Relaxed point defects in CuSi (Immm)

Each is one defect in a periodic cell, named by the atoms that it adds and removes. Nearby atoms may have rearranged, and its site needn't be the most stable one. Unless it was free, the lattice is the bulk crystal's, which may come from another functional.

One Cu vacancy (Cu29Si30), relaxed in r2SCAN:
59
Lattice="6.2795 5.4611 6.0421 -6.2795 5.4611 6.0421 -6.2795 -5.4611 6.0421" pbc="T T T"
Cu -3.771 -1.828 3.839
Cu -3.771 1.828 3.839
Cu -1.259 1.835 3.846
Cu 1.259 1.835 3.846
Si -5.024 0 4.841
Si -2.503 0 4.802
Si 0 0 4.829
Si -2.518 3.648 4.846
Si 0 3.648 4.839
Si 2.518 3.648 4.846
Si -5.018 -3.65 4.865
Si -5.018 3.65 4.865
Si -5.028 0 7.245
Si -2.517 0 7.22
Si 0 0 7.221
Si 0 3.634 7.245
Si -2.505 3.651 7.247
Si 2.505 3.651 7.247
Si -7.497 -3.744 7.283
Si -5.062 -3.744 7.283
Si -7.497 3.744 7.283
Si -5.062 3.744 7.283
Cu -6.28 -1.842 8.248
Cu -3.777 -1.838 8.197
Cu -6.28 1.842 8.248
Cu -3.777 1.838 8.197
Cu -1.261 1.812 8.241
Cu 1.261 1.812 8.241
Cu -1.255 5.461 8.245
Cu 1.255 5.461 8.245
Cu -3.788 5.461 8.261
Cu 3.788 5.461 8.261
Cu -10.047 0 9.882
Cu -7.538 0 9.877
Cu -5.021 0 9.877
Cu -2.512 0 9.882
Cu 0 0 9.875
Cu -7.538 3.626 9.889
Cu -5.021 3.626 9.889
Cu -2.509 3.633 9.881
Cu 0 3.627 9.91
Cu -2.509 7.289 9.881
Cu 0 7.295 9.91
Si -3.777 5.461 10.844
Si -8.797 1.813 10.888
Si -6.28 1.813 10.881
Si -3.762 1.813 10.888
Si -1.262 1.811 10.907
Si -1.256 5.461 10.883
Si -1.262 9.111 10.907
Si -8.785 1.81 13.289
Si -6.28 1.827 13.287
Si -3.774 1.81 13.289
Si -3.762 5.461 13.262
Si -1.252 5.461 13.287
Cu -2.502 3.624 14.239
Cu -2.502 7.299 14.239
Cu -7.541 3.649 14.283
Cu -5.018 3.649 14.283
